Relaxed structures: Ca(001) on TaN-ended Ta2N(10−11) (ε-Fe2N structure)

The metal film is strained to fit the substrate, and the learned potential PET-MAD placed it. DFT then relaxed the substrate's upper half and the film's two nearest planes, with the rest of the film rigid.

The interface (28 Ca, 27 N and 54 Ta atoms), relaxed in r2SCAN+rVV10:
109
Lattice="1.9307 4.9132 0 -17.7885 9.8264 0 0 0 30.7268" pbc="T T F"
Ta -0.209 1.63 5.5
Ta -5.495 6.543 5.5
Ta -10.781 11.457 5.5
Ta -2.83 2.124 5.999
Ta -8.116 7.037 5.999
Ta -13.402 11.95 5.999
Ta -5.138 3.947 6.497
Ta -10.424 8.86 6.497
Ta -15.71 13.774 6.497
N -3.08 4.065 6.634
N -15.582 8.978 6.634
N -8.366 8.978 6.634
Ta -0.985 4.128 6.986
Ta -13.488 9.041 6.986
Ta -6.271 9.041 6.986
N 0.511 2.659 7.172
N -11.991 7.572 7.172
N -4.775 7.572 7.172
Ta -10.539 6.01 7.468
Ta -3.323 6.01 7.468
Ta -15.825 10.923 7.468
N -8.396 6.126 7.834
N -1.179 6.125 7.834
N -13.682 11.039 7.834
Ta -0.962 1.324 8.128
Ta -6.248 6.237 8.128
Ta -11.534 11.15 8.128
Ta -3.303 3.172 8.697
Ta -8.588 8.086 8.697
Ta -13.874 12.999 8.697
Ta 0.963 3.393 9.16
Ta -11.539 8.306 9.16
Ta -4.323 8.306 9.16
Ta -8.595 5.267 9.782
Ta -1.378 5.267 9.782
Ta -13.881 10.18 9.782
N -6.457 5.373 10.05
N 0.759 5.373 10.05
N -11.743 10.287 10.05
Ta -4.318 5.474 10.302
Ta -16.816 10.39 10.302
Ta -9.601 10.39 10.305
N -2.838 3.942 10.611
N -15.336 8.858 10.618
N -8.124 8.858 10.617
Ta -1.371 2.418 10.94
Ta -6.665 7.329 10.948
Ta -11.946 12.243 10.965
N 0.753 2.495 11.172
N -11.748 7.409 11.168
N -4.539 7.41 11.165
Ta -4.343 2.632 11.412
Ta -9.622 7.552 11.428
Ta -14.906 12.455 11.403
Ta -6.631 4.458 11.968
Ta 0.604 4.463 11.97
Ta -11.914 9.371 11.971
Ta -2.501 4.725 12.549
Ta -15.024 9.64 12.58
Ta -7.772 9.65 12.56
Ta 0.566 1.632 13.181
Ta -4.727 6.53 13.173
Ta -10.018 11.444 13.184
N -9.812 6.679 13.445
N -2.607 6.665 13.437
N -15.111 11.598 13.404
Ta -2.423 1.794 13.529
Ta -7.688 6.717 13.573
Ta -13.017 11.59 13.59
N -6.162 5.192 13.974
N 1.063 5.206 13.977
N -11.457 10.108 13.994
Ta -4.666 3.724 14.111
Ta -9.934 8.663 14.111
Ta -15.24 13.54 14.147
Ta -13.037 8.783 14.42
Ta -0.546 3.903 14.462
N -15.093 8.562 14.544
Ta -5.829 8.82 14.463
N -2.589 3.642 14.565
N -7.87 8.601 14.581
Ca -2.725 5.626 15.862
Ca -9.879 5.777 15.857
Ca -1.144 1.284 16.306
Ca -6.067 6.062 16.276
Ca -11.377 10.857 16.363
Ca -15.058 9.485 16.688
Ca -16.273 12.795 17.214
Ca -3.276 7.739 19.075
Ca -11.971 8.182 19.172
Ca -1.418 4.106 19.291
Ca -8.438 9.533 19.418
Ca -13.636 11.696 19.617
Ca -6.86 6.132 19.758
Ca -17.389 10.356 19.757
Ca -2.327 1.552 22.295
Ca -4.04 5.061 22.295
Ca -9.399 7.167 22.295
Ca -5.754 8.571 22.295
Ca -14.757 9.273 22.295
Ca -11.112 10.676 22.295
Ca -16.471 12.782 22.295
Ca -1.361 4.009 25.069
Ca -6.72 6.114 25.069
Ca -3.075 7.518 25.069
Ca -12.078 8.22 25.069
Ca -8.433 9.624 25.069
Ca -17.436 10.326 25.069
Ca -13.791 11.729 25.069

The substrate's slab alone (27 N and 54 Ta atoms), relaxed in r2SCAN+rVV10:
81
Lattice="1.9307 4.9132 0 -17.7885 9.8264 0 0 0 30.7268" pbc="T T F"
Ta -0.209 1.63 5.5
Ta -5.495 6.543 5.5
Ta -10.781 11.457 5.5
Ta -2.83 2.124 5.999
Ta -8.116 7.037 5.999
Ta -13.402 11.95 5.999
Ta -5.138 3.947 6.497
Ta -10.424 8.86 6.497
Ta -15.71 13.774 6.497
N -3.08 4.065 6.634
N -15.582 8.978 6.634
N -8.366 8.978 6.634
Ta -0.985 4.128 6.986
Ta -13.488 9.041 6.986
Ta -6.271 9.041 6.986
N 0.511 2.659 7.172
N -11.991 7.572 7.172
N -4.775 7.572 7.172
Ta -10.539 6.01 7.468
Ta -3.323 6.01 7.468
Ta -15.825 10.923 7.468
N -8.396 6.126 7.834
N -1.179 6.125 7.834
N -13.682 11.039 7.834
Ta -0.962 1.324 8.128
Ta -6.248 6.237 8.128
Ta -11.534 11.15 8.128
Ta -3.303 3.172 8.697
Ta -8.588 8.086 8.697
Ta -13.874 12.999 8.697
Ta 0.963 3.393 9.16
Ta -11.539 8.306 9.16
Ta -4.323 8.306 9.16
Ta -8.595 5.267 9.782
Ta -1.378 5.267 9.782
Ta -13.881 10.18 9.782
N -6.457 5.373 10.05
N 0.759 5.373 10.05
N -11.743 10.287 10.05
Ta -4.304 5.483 10.294
Ta -16.807 10.396 10.294
Ta -9.59 10.396 10.294
N -2.835 3.952 10.627
N -15.338 8.865 10.627
N -8.121 8.865 10.627
Ta -1.385 2.418 10.946
Ta -6.67 7.331 10.946
Ta -11.956 12.244 10.946
N 0.745 2.497 11.16
N -11.758 7.41 11.16
N -4.541 7.41 11.16
Ta -4.338 2.643 11.401
Ta -9.624 7.556 11.401
Ta -14.909 12.469 11.401
Ta -6.619 4.457 11.96
Ta 0.598 4.457 11.96
Ta -11.904 9.37 11.96
Ta -2.516 4.742 12.6
Ta -15.019 9.655 12.6
Ta -7.802 9.655 12.6
Ta 0.537 1.649 13.153
Ta -4.749 6.562 13.153
Ta -10.034 11.475 13.153
N -9.832 6.675 13.43
N -2.615 6.675 13.43
N -15.117 11.588 13.43
Ta -2.411 1.763 13.544
Ta -7.697 6.676 13.544
Ta -12.983 11.59 13.544
N -6.144 5.207 14.004
N 1.073 5.207 14.004
N -11.43 10.12 14.004
Ta -4.651 3.686 14.088
Ta -9.937 8.599 14.088
Ta -15.223 13.513 14.088
Ta -0.557 3.9 14.406
Ta -13.06 8.813 14.406
Ta -5.843 8.813 14.406
N -2.599 3.582 14.55
N -15.102 8.495 14.55
N -7.885 8.495 14.55

The strained film alone (28 Ca atoms), relaxed in r2SCAN+rVV10:
28
Lattice="1.9307 4.9132 0 -17.7885 9.8264 0 0 0 30.7268" pbc="T T F"
Ca -4.261 4.567 16.801
Ca -0.617 5.971 16.801
Ca -9.62 6.673 16.801
Ca -5.975 8.077 16.801
Ca -14.978 8.779 16.801
Ca -11.333 10.182 16.801
Ca -16.692 12.288 16.801
Ca -1.584 3.52 19.542
Ca -6.942 5.625 19.542
Ca -3.297 7.029 19.542
Ca -12.3 7.731 19.542
Ca -8.656 9.135 19.542
Ca -17.658 9.837 19.542
Ca -14.014 11.24 19.542
Ca -4.261 4.573 22.373
Ca -0.617 5.977 22.373
Ca -9.619 6.679 22.373
Ca -5.975 8.083 22.373
Ca -14.978 8.785 22.373
Ca -11.333 10.188 22.373
Ca -16.691 12.294 22.373
Ca -1.582 3.52 25.147
Ca -6.94 5.626 25.147
Ca -3.296 7.03 25.147
Ca -12.299 7.732 25.147
Ca -8.654 9.135 25.147
Ca -17.657 9.837 25.147
Ca -14.012 11.241 25.147
